Relaxed structures from a DFT study of interstitial O near the interface of amorphous HfO2 on amorphous SiO2

They can include metastable forms and reference structures, such as a clean host or a free molecule. Learned potentials proposed many of the starting structures, and made any amorphous part.

A periodic cell (Hf40O151Si35), relaxed in r2SCAN:
226
Lattice="11 0 0 0 11 0 0 0 24.3671" pbc="T T T"
O 6.977 3.56 0.149
Hf 3.434 10.899 0.053
Hf 7.944 7.256 0.211
Si 8.011 2.291 0.267
O 9.23 0.124 0.63
O 1.126 3.315 0.631
Hf 4.248 7.651 0.785
O 6.993 1.215 1.008
O 0.954 8.416 1.094
O 1.734 0.255 1.199
O 9.276 2.783 1.198
Hf 10.527 4.571 1.202
O 6.169 8.058 1.193
O 8.988 8.62 1.414
Hf 7.201 10.012 1.39
Hf 10.981 10.396 1.534
O 8.667 5.788 1.569
O 4.057 0.945 1.834
O 3.59 9.342 1.768
Hf 2.319 2.145 2.027
O 8.959 0.085 2.091
O 0.636 5.807 2.298
O 3.432 6.726 2.389
O 4.152 3.415 2.547
Hf 5.668 1.958 2.702
O 0.103 1.23 2.831
O 5.846 10.797 2.922
O 7.378 3.019 3.042
Hf 1.552 7.643 3.1
Hf 9.267 1.963 3.212
O 0.087 9.272 3.178
O 9.803 4.109 3.302
Hf 7.885 4.967 3.307
O 7.48 9.105 3.271
O 1.442 3.379 3.412
Hf 9.27 8.277 3.418
Hf 3.752 10.445 3.414
Hf 4.02 5.154 3.657
O 5.989 5.54 3.668
O 2.552 1.001 3.854
O 8.227 0.565 4.319
Hf 0.42 4.971 4.342
O 2.751 8.745 4.34
O 8.346 6.674 4.407
O 10.901 7.096 4.354
O 5.394 1.676 4.642
O 2.207 5.964 4.551
Hf 6.657 10.088 4.829
Hf 1.177 1.934 4.996
O 10.049 2.305 5.176
O 4.666 10.166 5.178
O 3.916 3.896 5.301
O 9.212 9.095 5.331
O 7.665 4.428 5.502
O 6.14 8.169 5.455
O 4.468 6.302 5.562
O 0.307 0.134 5.7
O 1.315 3.854 5.828
Hf 6.536 6.227 5.771
O 10.212 5.291 6.043
Hf 9.216 0.285 6.067
Hf 4.095 8.377 6.079
Hf 9.83 7.292 6.192
Hf 4.485 2.215 6.324
O 2.463 1.629 6.6
Hf 9.132 3.599 6.61
Hf 2.78 5.145 6.568
O 7.29 10.654 6.671
O 8.404 1.808 7.125
O 8.077 6.815 7.09
O 0.472 8.014 7.105
O 2.781 9.714 7.317
Hf 0.827 10.054 7.258
O 3.154 7.022 7.428
O 4.897 0.563 7.518
O 5.954 2.884 7.581
O 9.797 10.289 7.767
O 3.453 3.679 7.923
O 5.078 8.734 7.857
O 0.011 3.048 7.999
O 1.287 5.48 8.038
O 5.864 5.769 8.017
Hf 6.783 0.971 8.206
Hf 1.849 2.243 8.486
O 8.809 4.223 8.512
O 0.884 0.474 8.687
Hf 1.686 7.392 8.773
Hf 4.039 10.328 8.917
Hf 7.825 6.041 8.956
Hf 5.134 3.998 9.223
Hf 10.851 4.621 9.247
O 9.819 6.481 9.268
Hf 4.911 7.365 9.303
O 3.336 1.258 9.491
O 0.451 8.938 9.549
O 8.457 1.127 9.622
O 3.197 8.475 9.642
O 6.104 10.433 9.561
Hf 10.091 10.808 9.733
O 6.943 7.592 9.792
O 3.825 5.766 9.89
O 5.988 2.197 10.031
O 6.878 4.64 10.181
O 1.416 3.515 10.265
Hf 8.005 2.928 10.535
O 1.103 6.266 10.502
O 9.079 9.247 10.634
O 9.877 3.686 10.897
Hf 10.46 7.685 10.894
O 4.017 3.622 10.992
Hf 7.067 9.342 10.968
O 10.85 0.878 11.159
O 5.133 8.314 11.274
O 3.905 10.566 11.261
Hf 4.221 1.648 11.374
Hf 2.62 5.048 11.422
Hf 0.305 2.593 11.902
O 9.074 6.606 11.922
O 7.381 10.902 12.091
Si 4.216 9.296 12.207
O 2.41 1.877 12.35
O 7.871 2.455 12.399
O 0.415 7.995 12.563
O 5.464 1.546 12.887
O 7.315 8.177 12.922
Si 7.038 1.188 12.992
O 1.061 4.339 12.966
O 3.513 5.912 12.955
O 3.009 8.694 13.097
Si 8.473 7.064 13.326
O 5.295 9.737 13.378
O 0.361 1.889 13.784
Si 1.898 1.439 13.863
Si 0.128 7.671 14.11
Si 6.229 8.64 14.099
O 2.09 10.878 14.071
O 7.765 5.902 14.193
O 9.675 4.179 14.262
Si 4.34 6.05 14.326
O 9.519 7.851 14.292
Si 0.271 4.599 14.408
O 5.399 7.298 14.373
O 7.54 0.887 14.497
Si 2.41 9.368 14.461
O 5.073 4.619 14.577
O 0.469 6.184 14.6
O 2.809 2.23 14.919
O 1.053 8.668 14.976
Si 8.437 4.776 15.154
O 7.153 9.319 15.232
O 7.232 3.835 15.74
O 3.47 6.334 15.684
O 3.487 9.337 15.678
Si 7.652 10.827 15.684
O 0.718 3.943 15.817
Si 5.613 3.958 15.962
O 4.928 2.531 16.332
Si 3.38 2.058 16.42
O 9.172 5.44 16.431
O 9.129 10.925 16.358
O 6.594 0.227 16.818
O 0.237 1.512 16.85
O 3.085 0.561 16.927
Si 0.854 3.012 17.128
Si 4.19 6.285 17.144
O 5.106 4.935 17.177
Si 3.365 9.999 17.159
O 2.454 2.962 17.405
O 5.247 7.487 17.42
Si 9.981 0.704 17.501
Si 8.886 5.757 17.983
O 2.316 9.111 18.018
O 7.544 6.587 18.099
O 4.672 9.979 18.068
Si 6.184 10.45 18.152
O 9.117 1.831 18.32
O 3.067 6.512 18.286
O 0.098 3.538 18.476
Si 6.417 7.603 18.539
O 7.037 9.103 18.471
O 10.11 6.616 18.571
O 10.446 10.619 18.614
O 8.645 4.388 18.801
Si 2.572 7.875 19.05
Si 9.637 3.162 19.109
O 6.383 0.486 19.33
O 1.22 7.522 19.795
Si 10.665 7.231 19.948
O 5.922 7.214 20.038
O 3.613 8.335 20.212
Si 10.107 10.247 20.157
O 9.96 8.646 20.315
O 8.71 10.913 20.615
Si 7.203 0.483 20.693
O 9.621 2.952 20.729
O 7.184 2.037 21.075
O 10.464 6.14 21.132
Si 4.685 7.475 21.063
O 0.31 10.849 21.077
O 3.948 6.114 21.536
O 6.361 10.607 21.74
Si 8.365 2.88 21.763
O 7.718 4.317 22.131
Si 1.098 0.213 22.431
O 5.276 8.291 22.365
O 2.68 0.02 22.532
O 2.438 4.112 22.714
Si 10.522 6.441 22.723
O 0.851 1.795 22.83
O 5.072 4.141 22.796
Si 3.757 5.107 22.813
Si 6.137 9.565 22.915
O 0.862 7.362 22.959
O 9.236 7.276 23.136
O 8.663 2.071 23.153
Si 6.566 4.532 23.274
Si 1.869 2.854 23.575
O 0.537 10.028 23.556
O 10.575 5.147 23.695
O 7.488 9.188 23.711
O 6.592 6.045 23.77
O 2.938 8.78 23.837
Si 1.335 8.568 23.887
O 3.699 6.02 24.131
O 5.344 10.278 24.162
O 3.091 2.044 24.279

A periodic cell (Hf40O151Si35), relaxed in r2SCAN:
226
Lattice="11 0 0 0 11 0 0 0 24.3671" pbc="T T T"
O 7.045 3.722 0.078
Si 7.985 2.393 0.19
Hf 8.059 7.357 0.155
O 0.699 8.789 0.315
Hf 3.35 10.838 0.252
O 1.208 3.32 0.608
O 7.019 1.277 0.932
Hf 4.337 7.66 0.92
O 9.295 2.795 1.104
Hf 10.558 4.584 1.192
O 6.256 8.03 1.234
O 1.631 0.267 1.287
Hf 10.81 10.367 1.274
O 9.051 8.741 1.375
O 8.708 5.862 1.542
Hf 7.266 10.091 1.475
O 3.997 0.918 1.897
O 3.426 9.307 1.903
O 9.04 0.151 1.958
Hf 2.224 2.122 2.089
O 0.639 5.889 2.27
O 4.198 3.398 2.526
O 3.464 6.724 2.487
Hf 5.673 1.973 2.716
O 0.196 1.493 2.946
O 0.245 9.088 2.891
O 5.85 10.795 2.931
O 7.393 3.024 3.003
Hf 9.252 1.88 3.107
O 9.829 4.126 3.241
Hf 1.671 7.632 3.247
Hf 7.902 4.989 3.263
O 7.566 9.127 3.283
O 1.579 3.517 3.425
Hf 9.366 8.275 3.386
Hf 3.735 10.48 3.526
Hf 4.012 5.087 3.683
O 5.985 5.509 3.668
O 2.555 1.029 3.94
Hf 0.398 5.011 4.335
O 8.188 0.585 4.351
O 8.385 6.679 4.358
O 10.947 7.126 4.415
O 2.75 8.791 4.496
O 5.354 1.696 4.638
O 2.206 5.996 4.604
Hf 6.699 10.076 4.843
Hf 1.119 1.996 4.996
O 9.998 2.321 5.184
O 4.712 10.176 5.228
O 3.889 3.893 5.333
O 9.298 9.109 5.276
O 7.664 4.437 5.467
O 6.164 8.159 5.451
O 4.479 6.297 5.593
O 0.295 0.165 5.672
O 1.273 3.891 5.831
Hf 6.538 6.212 5.755
O 10.189 5.314 6.035
Hf 9.21 0.345 6.071
Hf 4.133 8.373 6.138
Hf 9.83 7.318 6.21
Hf 4.45 2.202 6.347
O 2.426 1.644 6.619
Hf 9.114 3.615 6.592
Hf 2.762 5.161 6.599
O 7.309 10.643 6.69
O 8.065 6.82 7.081
O 0.469 8.045 7.128
O 8.377 1.834 7.151
Hf 0.838 10.085 7.221
O 2.785 9.718 7.353
O 4.891 0.558 7.534
O 3.159 7.03 7.46
O 5.923 2.887 7.587
O 9.81 10.304 7.75
O 3.428 3.687 7.94
O 5.094 8.744 7.896
O 0.001 3.056 7.998
O 1.263 5.511 8.04
O 5.856 5.771 8.035
Hf 6.774 0.973 8.221
Hf 1.829 2.247 8.502
O 8.801 4.245 8.498
O 0.883 0.468 8.681
Hf 1.672 7.421 8.794
Hf 4.031 10.337 8.948
Hf 7.806 6.043 8.957
Hf 5.122 4.002 9.232
Hf 10.828 4.633 9.239
O 9.8 6.497 9.268
Hf 4.906 7.365 9.334
O 3.328 1.268 9.497
O 8.44 1.121 9.639
O 0.431 8.949 9.588
O 6.103 10.445 9.59
O 3.192 8.481 9.669
Hf 10.093 10.798 9.723
O 6.939 7.595 9.815
O 3.816 5.768 9.902
O 5.974 2.2 10.041
O 6.872 4.634 10.187
O 1.391 3.534 10.265
O 1.085 6.281 10.507
Hf 7.981 2.914 10.564
O 9.061 9.265 10.647
O 9.845 3.705 10.895
Hf 10.423 7.684 10.904
O 3.997 3.627 10.998
Hf 7.058 9.354 10.996
O 10.838 0.902 11.132
O 5.129 8.318 11.288
O 3.895 10.573 11.254
Hf 4.197 1.659 11.383
Hf 2.598 5.058 11.426
Hf 0.274 2.614 11.891
O 9.003 6.64 11.922
Si 4.185 9.294 12.197
O 7.354 10.893 12.159
O 2.373 1.875 12.328
O 7.851 2.442 12.43
O 0.358 7.965 12.586
O 5.432 1.559 12.9
Si 7 1.191 13.041
O 1.052 4.35 12.957
O 3.502 5.919 12.952
O 7.28 8.215 12.985
O 2.941 8.685 13.024
Si 8.416 7.068 13.342
O 5.227 9.742 13.394
Si 1.853 1.427 13.834
O 0.325 1.909 13.77
O 1.992 10.857 14.007
Si 0.074 7.644 14.133
Si 6.17 8.672 14.145
O 9.662 4.168 14.233
O 7.724 5.875 14.177
Si 4.328 6.041 14.325
O 9.468 7.822 14.329
Si 0.257 4.584 14.401
O 5.367 7.306 14.393
Si 2.336 9.352 14.389
O 7.44 0.92 14.574
O 5.07 4.609 14.551
O 0.44 6.165 14.622
O 2.794 2.184 14.884
O 1.005 8.656 14.969
Si 8.416 4.748 15.124
O 7.039 9.387 15.308
O 3.445 9.323 15.566
O 7.223 3.793 15.704
O 3.446 6.283 15.681
O 0.715 3.908 15.794
Si 7.648 10.862 15.753
Si 5.606 3.916 15.923
O 4.938 2.471 16.262
O 9.19 10.917 16.277
Si 3.387 2.018 16.376
O 9.147 5.402 16.407
O 0.287 1.47 16.844
O 3.084 0.528 16.895
O 6.794 0.3 17.047
Si 0.884 2.983 17.102
Si 4.184 6.22 17.132
Si 3.362 9.957 17.052
O 5.084 4.86 17.155
O 2.487 2.943 17.363
O 5.242 7.423 17.373
Si 10.002 0.681 17.464
O 4.734 9.882 17.828
O 2.336 9.074 17.932
Si 8.85 5.72 17.956
O 7.471 6.482 18.078
Si 6.177 10.389 18.208
O 9.142 1.829 18.256
O 3.088 6.461 18.293
O 0.137 3.521 18.446
O 10.017 6.652 18.521
Si 6.39 7.546 18.511
O 7.035 9.036 18.48
O 10.396 10.608 18.616
O 8.676 4.356 18.794
Si 2.557 7.848 18.983
Si 9.679 3.135 19.067
O 6.03 0.259 19.535
O 1.155 7.48 19.601
Si 10.614 7.244 19.89
O 5.866 7.178 20.003
Si 9.943 10.251 20.136
O 3.571 8.367 20.155
O 9.918 8.649 20.297
O 8.468 10.803 20.482
Si 7.059 0.541 20.722
O 9.691 2.904 20.687
O 7.224 2.132 20.806
Si 4.693 7.599 21.041
O 10.389 6.136 21.061
O 10.981 10.974 21.158
Si 8.373 2.895 21.642
O 3.954 6.316 21.685
O 7.809 4.363 21.999
O 6.369 0.018 22.077
O 1.21 8.014 22.111
O 5.38 8.56 22.18
Si 0.476 0.472 22.608
O 1.011 2.011 22.577
O 5.201 4.264 22.678
Si 10.549 6.28 22.665
O 2.605 4.19 22.818
Si 3.89 5.21 22.878
O 1.159 6.741 22.898
O 1.833 10.495 22.944
Si 6.142 9.738 23.002
O 8.544 2.083 23.052
Si 6.693 4.66 23.148
O 9.508 7.349 23.213
Si 1.652 8.872 23.425
Si 1.979 2.891 23.547
O 6.789 6.197 23.546
O 10.471 4.981 23.62
O 10.48 0.161 23.81
O 7.514 9.31 23.758
O 3.199 8.717 23.866
O 3.094 1.874 24.16
O 3.974 6 24.276
O 5.297 10.258 24.311

A periodic cell (Hf40O151Si35), relaxed in r2SCAN:
226
Lattice="11 0 0 0 11 0 0 0 24.3671" pbc="T T T"
O 7.12 3.73 0.045
Hf 8.096 7.4 0.122
Si 8.049 2.396 0.177
Hf 3.275 10.792 0.236
O 0.897 8.596 0.587
O 1.331 3.462 0.722
O 7.073 1.294 0.939
Hf 4.401 7.634 0.992
O 9.36 2.832 1.08
Hf 10.592 4.679 1.207
O 6.319 8.051 1.233
Hf 10.81 10.26 1.236
O 1.555 0.29 1.279
O 9.098 8.751 1.391
O 8.724 5.888 1.513
Hf 7.314 10.146 1.485
O 3.95 0.945 1.847
O 9.126 0.189 1.94
O 3.442 9.332 1.894
Hf 2.2 2.141 2.148
O 0.643 5.947 2.335
O 4.204 3.401 2.514
O 3.444 6.739 2.519
Hf 5.676 1.991 2.697
O 5.843 10.834 2.908
O 0.249 1.638 3.019
O 7.407 3.04 2.974
O 0.211 9.166 2.984
Hf 9.287 1.93 3.104
Hf 7.887 5.012 3.229
Hf 1.644 7.683 3.233
O 9.834 4.179 3.255
O 7.585 9.196 3.287
Hf 9.359 8.308 3.433
O 1.685 3.607 3.483
Hf 3.73 10.51 3.518
O 5.957 5.509 3.635
Hf 3.961 5.074 3.685
O 2.57 1.061 3.973
O 8.217 0.624 4.338
O 8.343 6.702 4.336
Hf 0.398 5.059 4.375
O 10.927 7.164 4.457
O 2.754 8.831 4.481
O 5.376 1.731 4.629
O 2.193 6.054 4.645
Hf 6.693 10.133 4.845
Hf 1.127 2.054 5.034
O 9.998 2.372 5.206
O 4.708 10.221 5.222
O 9.274 9.126 5.321
O 3.896 3.923 5.358
O 7.641 4.459 5.441
O 6.158 8.208 5.421
O 4.484 6.334 5.596
O 0.294 0.214 5.68
Hf 6.537 6.255 5.703
O 1.27 3.935 5.871
Hf 9.211 0.387 6.08
O 10.171 5.348 6.062
Hf 4.129 8.409 6.133
Hf 4.464 2.225 6.348
Hf 9.828 7.351 6.266
O 2.44 1.675 6.639
Hf 9.074 3.656 6.585
Hf 2.774 5.2 6.62
O 7.306 10.688 6.686
O 8.033 6.829 7.075
O 0.479 8.088 7.147
O 8.373 1.866 7.162
Hf 0.849 10.13 7.219
O 2.794 9.754 7.335
O 4.894 0.587 7.535
O 3.179 7.06 7.49
O 5.924 2.915 7.598
O 9.818 10.339 7.755
O 5.095 8.779 7.886
O 0.009 3.071 8.021
O 3.428 3.719 7.964
O 1.265 5.544 8.039
O 5.832 5.783 8.077
Hf 6.771 1.008 8.236
Hf 1.838 2.277 8.521
O 8.797 4.27 8.502
O 0.902 0.484 8.697
Hf 1.665 7.447 8.809
Hf 4.029 10.365 8.948
Hf 7.789 6.062 8.966
Hf 10.828 4.658 9.234
O 9.803 6.539 9.213
Hf 5.114 4.028 9.257
Hf 4.889 7.386 9.315
O 3.341 1.298 9.507
O 8.436 1.138 9.648
O 0.423 8.969 9.619
O 6.092 10.474 9.591
O 3.179 8.523 9.662
Hf 10.096 10.81 9.733
O 6.922 7.629 9.793
O 3.799 5.804 9.945
O 5.971 2.225 10.052
O 6.873 4.653 10.206
O 1.393 3.561 10.283
O 1.064 6.285 10.498
Hf 7.982 2.933 10.573
O 9.051 9.283 10.655
O 9.843 3.732 10.896
Hf 10.4 7.685 10.891
O 3.989 3.653 11.033
Hf 7.041 9.368 10.988
O 10.828 0.923 11.138
O 5.108 8.334 11.275
O 3.885 10.594 11.262
Hf 4.188 1.677 11.4
Hf 2.589 5.084 11.457
O 8.933 6.626 11.83
Hf 0.268 2.636 11.891
Si 4.158 9.3 12.19
O 7.332 10.893 12.168
O 2.357 1.869 12.336
O 7.855 2.444 12.435
O 0.338 7.834 12.589
O 5.429 1.575 12.91
Si 6.995 1.198 13.044
O 1.027 4.353 12.984
O 3.45 5.914 13.033
O 7.244 8.192 12.951
O 2.899 8.686 12.995
Si 8.359 7.011 13.268
O 5.192 9.728 13.4
Si 1.819 1.397 13.828
O 0.305 1.921 13.771
O 1.899 10.822 13.982
O 7.659 5.793 14.058
Si 0.032 7.56 14.139
Si 6.151 8.653 14.124
O 9.64 4.155 14.272
O 9.419 7.716 14.281
Si 0.239 4.54 14.44
Si 4.309 6.033 14.389
O 5.355 7.292 14.399
Si 2.265 9.323 14.363
O 7.433 0.918 14.574
O 5.035 4.591 14.598
O 0.426 6.116 14.713
O 2.791 2.089 14.894
O 0.935 8.623 14.943
Si 8.355 4.745 15.09
O 7.037 9.363 15.271
O 3.364 9.283 15.547
O 7.204 3.757 15.686
Si 7.652 10.828 15.72
O 0.688 3.821 15.816
O 3.507 6.293 15.793
Si 5.593 3.861 15.941
O 4.96 2.396 16.23
O 9.207 10.837 16.194
Si 3.417 1.945 16.373
O 8.974 5.524 16.362
O 0.337 1.33 16.818
O 3.179 0.468 16.947
O 6.815 0.249 17.032
Si 3.383 9.887 17.044
Si 0.906 2.857 17.091
O 5.064 4.736 17.22
Si 4.287 6.173 17.221
O 2.508 2.867 17.349
Si 10.042 0.527 17.408
O 5.518 7.213 17.395
O 4.806 9.687 17.715
Si 8.944 5.582 17.966
O 2.361 9.07 17.988
Si 6.199 10.298 18.162
O 9.189 1.632 18.25
O 0.169 3.35 18.445
O 3.227 6.529 18.393
O 10.341 6.197 18.481
O 7.771 6.496 18.503
O 7.121 8.999 18.46
O 10.389 10.387 18.509
O 8.673 4.132 18.61
Si 6.55 7.488 18.61
Si 9.699 2.968 19.022
Si 2.6 7.882 19.074
O 6.011 0.152 19.502
O 1.191 7.534 19.722
Si 10.678 7.027 19.817
O 9.684 8.303 19.95
Si 9.844 9.905 19.961
O 5.878 7.22 20.056
O 3.581 8.423 20.262
O 8.47 10.636 20.402
O 9.725 2.82 20.642
Si 7.088 0.441 20.654
O 7.307 2.026 20.731
O 10.506 6.081 21.126
Si 4.727 7.641 21.105
O 10.962 10.248 21.078
Si 8.422 2.801 21.606
O 4.001 6.359 21.764
O 0.935 1.441 21.91
O 7.881 4.282 21.943
O 6.413 0.015 22.046
O 5.441 8.576 22.233
Si 0.408 10.958 22.437
O 5.295 4.272 22.632
O 1.14 7.358 22.649
Si 10.701 6.542 22.667
O 0.607 2.499 22.861
O 2.699 4.261 22.892
Si 4.016 5.225 22.925
O 1.771 10.106 22.941
O 8.569 2.021 23.04
Si 6.147 9.793 23.029
Si 6.796 4.647 23.095
O 9.528 7.517 23.149
O 6.927 6.188 23.468
Si 1.987 3.012 23.62
Si 1.701 8.529 23.571
O 10.735 5.318 23.733
O 10.448 10.86 23.698
O 7.518 9.39 23.811
O 3.285 8.546 23.892
O 2.959 1.771 23.976
O 5.247 10.336 24.28
O 4.161 5.948 24.356

A periodic cell (Hf40O151Si35), relaxed in r2SCAN:
226
Lattice="11 0 0 0 11 0 0 0 24.3671" pbc="T T T"
O 7.094 3.753 0.047
Hf 8.09 7.41 0.114
Si 8.025 2.421 0.177
Hf 3.344 10.851 0.255
O 0.768 8.837 0.495
O 1.272 3.414 0.672
O 7.048 1.32 0.932
Hf 4.346 7.703 0.93
O 9.34 2.855 1.074
Hf 10.619 4.699 1.194
O 6.271 8.047 1.198
O 1.656 0.354 1.284
O 9.069 8.773 1.39
Hf 10.842 10.457 1.378
O 8.739 5.913 1.519
Hf 7.293 10.134 1.48
O 4.019 0.952 1.907
O 3.454 9.37 1.901
O 9.035 0.197 1.988
Hf 2.271 2.178 2.115
O 0.669 5.948 2.332
O 4.192 3.437 2.538
O 3.463 6.778 2.501
Hf 5.688 2.009 2.713
O 0.189 1.481 2.944
O 5.877 10.841 2.941
O 7.403 3.075 2.985
O 0.23 9.166 2.986
Hf 9.26 1.939 3.111
O 9.837 4.185 3.247
Hf 7.916 5.037 3.23
Hf 1.66 7.684 3.271
O 7.56 9.149 3.282
Hf 9.36 8.306 3.4
O 1.561 3.536 3.455
Hf 3.763 10.53 3.535
Hf 4.021 5.14 3.692
O 5.993 5.549 3.655
O 2.566 1.066 3.952
O 8.197 0.635 4.364
Hf 0.399 5.047 4.37
O 8.379 6.704 4.359
O 10.94 7.165 4.447
O 2.773 8.835 4.498
O 5.356 1.741 4.634
O 2.208 6.04 4.627
Hf 6.722 10.106 4.851
Hf 1.126 2.032 5.009
O 10.007 2.373 5.185
O 4.738 10.214 5.236
O 3.896 3.931 5.335
O 9.262 9.138 5.298
O 7.657 4.462 5.458
O 6.174 8.192 5.455
O 4.49 6.332 5.591
O 0.294 0.203 5.675
Hf 6.551 6.242 5.742
O 1.285 3.925 5.854
Hf 9.214 0.384 6.082
O 10.186 5.35 6.062
Hf 4.147 8.411 6.14
Hf 9.827 7.358 6.24
Hf 4.46 2.241 6.35
O 2.433 1.674 6.626
Hf 9.096 3.655 6.591
Hf 2.779 5.194 6.608
O 7.316 10.68 6.703
O 8.055 6.837 7.088
O 0.481 8.088 7.134
O 8.385 1.868 7.162
Hf 0.852 10.129 7.219
O 2.797 9.752 7.34
O 4.891 0.597 7.536
O 3.191 7.056 7.487
O 5.93 2.922 7.595
O 9.823 10.33 7.755
O 5.1 8.788 7.897
O 0.009 3.079 8.009
O 3.435 3.716 7.95
O 1.272 5.542 8.03
O 5.851 5.79 8.057
Hf 6.774 1.007 8.227
Hf 1.836 2.278 8.507
O 8.802 4.276 8.504
O 0.898 0.491 8.693
Hf 1.669 7.448 8.794
Hf 4.032 10.369 8.948
Hf 7.804 6.071 8.976
Hf 10.835 4.663 9.231
O 9.818 6.541 9.221
Hf 5.12 4.028 9.254
Hf 4.892 7.387 9.314
O 3.336 1.305 9.502
O 8.438 1.139 9.645
O 0.43 8.97 9.616
O 6.095 10.484 9.592
O 3.181 8.517 9.661
Hf 10.097 10.813 9.731
O 6.925 7.637 9.788
O 3.814 5.798 9.94
O 5.972 2.231 10.05
O 6.873 4.66 10.201
O 1.394 3.563 10.277
O 1.077 6.285 10.486
Hf 7.981 2.936 10.565
O 9.06 9.285 10.66
O 9.844 3.737 10.891
Hf 10.411 7.686 10.89
O 3.986 3.654 11.03
Hf 7.047 9.374 10.983
O 10.83 0.924 11.137
O 5.111 8.337 11.266
O 3.88 10.595 11.252
Hf 4.177 1.68 11.397
Hf 2.591 5.088 11.452
O 8.927 6.628 11.806
Hf 0.267 2.643 11.883
Si 4.156 9.3 12.178
O 7.336 10.897 12.168
O 2.35 1.867 12.34
O 7.851 2.45 12.427
O 0.351 7.78 12.593
O 5.424 1.577 12.899
O 7.245 8.192 12.938
Si 6.99 1.205 13.036
O 1.022 4.352 12.99
O 3.446 5.923 13.028
O 2.894 8.687 12.979
Si 8.354 7.003 13.247
O 5.191 9.729 13.387
Si 1.794 1.38 13.821
O 0.29 1.934 13.767
O 1.821 10.8 13.938
O 7.646 5.781 14.024
Si 0.032 7.524 14.144
Si 6.152 8.656 14.109
O 9.628 4.152 14.283
O 9.418 7.691 14.266
Si 2.241 9.319 14.339
Si 4.308 6.039 14.382
O 5.357 7.295 14.389
Si 0.232 4.515 14.45
O 7.417 0.932 14.569
O 5.022 4.591 14.587
O 0.42 6.089 14.744
O 2.774 2.025 14.904
O 0.936 8.592 14.94
Si 8.336 4.751 15.079
O 7.04 9.369 15.252
O 3.35 9.323 15.513
O 7.19 3.753 15.668
Si 7.648 10.835 15.704
O 0.668 3.783 15.826
O 3.515 6.304 15.791
Si 5.581 3.849 15.924
O 4.955 2.382 16.203
O 9.205 10.85 16.164
Si 3.417 1.925 16.378
O 8.916 5.559 16.353
O 0.344 1.287 16.839
O 6.818 0.237 17.027
O 3.216 0.462 16.996
Si 3.394 9.877 17.026
Si 0.901 2.823 17.102
O 5.042 4.706 17.21
Si 4.298 6.159 17.215
O 2.505 2.852 17.345
Si 10.039 0.485 17.407
O 5.557 7.163 17.386
O 4.828 9.624 17.662
Si 8.913 5.529 17.959
O 2.365 9.059 17.959
Si 6.206 10.254 18.131
O 9.209 1.563 18.303
O 3.251 6.531 18.392
O 7.152 8.964 18.412
O 0.166 3.308 18.46
O 8.643 4.047 18.52
O 10.33 6.077 18.497
O 10.334 10.283 18.458
O 7.762 6.431 18.573
Si 6.566 7.461 18.613
Si 9.689 2.935 19.024
Si 2.593 7.878 19.052
O 5.995 0.088 19.483
O 1.171 7.505 19.648
Si 10.685 6.945 19.802
O 9.631 8.179 19.904
Si 9.762 9.777 19.886
O 5.867 7.274 20.058
O 3.548 8.44 20.253
O 8.435 10.55 20.378
Si 7.075 0.388 20.632
O 7.31 1.971 20.698
O 9.686 2.898 20.652
O 10.931 9.959 21.046
O 0.094 0.423 21.144
Si 4.692 7.652 21.095
O 10.587 6.063 21.158
Si 8.363 2.815 21.586
O 3.959 6.345 21.698
O 7.76 4.276 21.905
O 6.386 10.982 22.025
O 5.382 8.556 22.271
O 1.087 7.597 22.594
Si 0.506 0.553 22.735
O 1.007 2.095 22.732
O 5.217 4.287 22.683
Si 10.737 6.639 22.669
O 2.622 4.263 22.847
Si 3.929 5.248 22.894
O 8.545 2.067 23.03
Si 6.149 9.768 23.026
O 1.776 10.447 22.979
Si 6.73 4.662 23.104
O 9.468 7.507 23.099
O 6.883 6.198 23.481
Si 1.601 8.807 23.508
Si 2.035 2.974 23.618
O 10.84 5.444 23.77
O 7.528 9.376 23.784
O 10.47 0.16 23.871
O 3.188 8.731 23.868
O 3.144 1.929 24.182
O 4.018 6.035 24.292
O 5.3 10.326 24.311
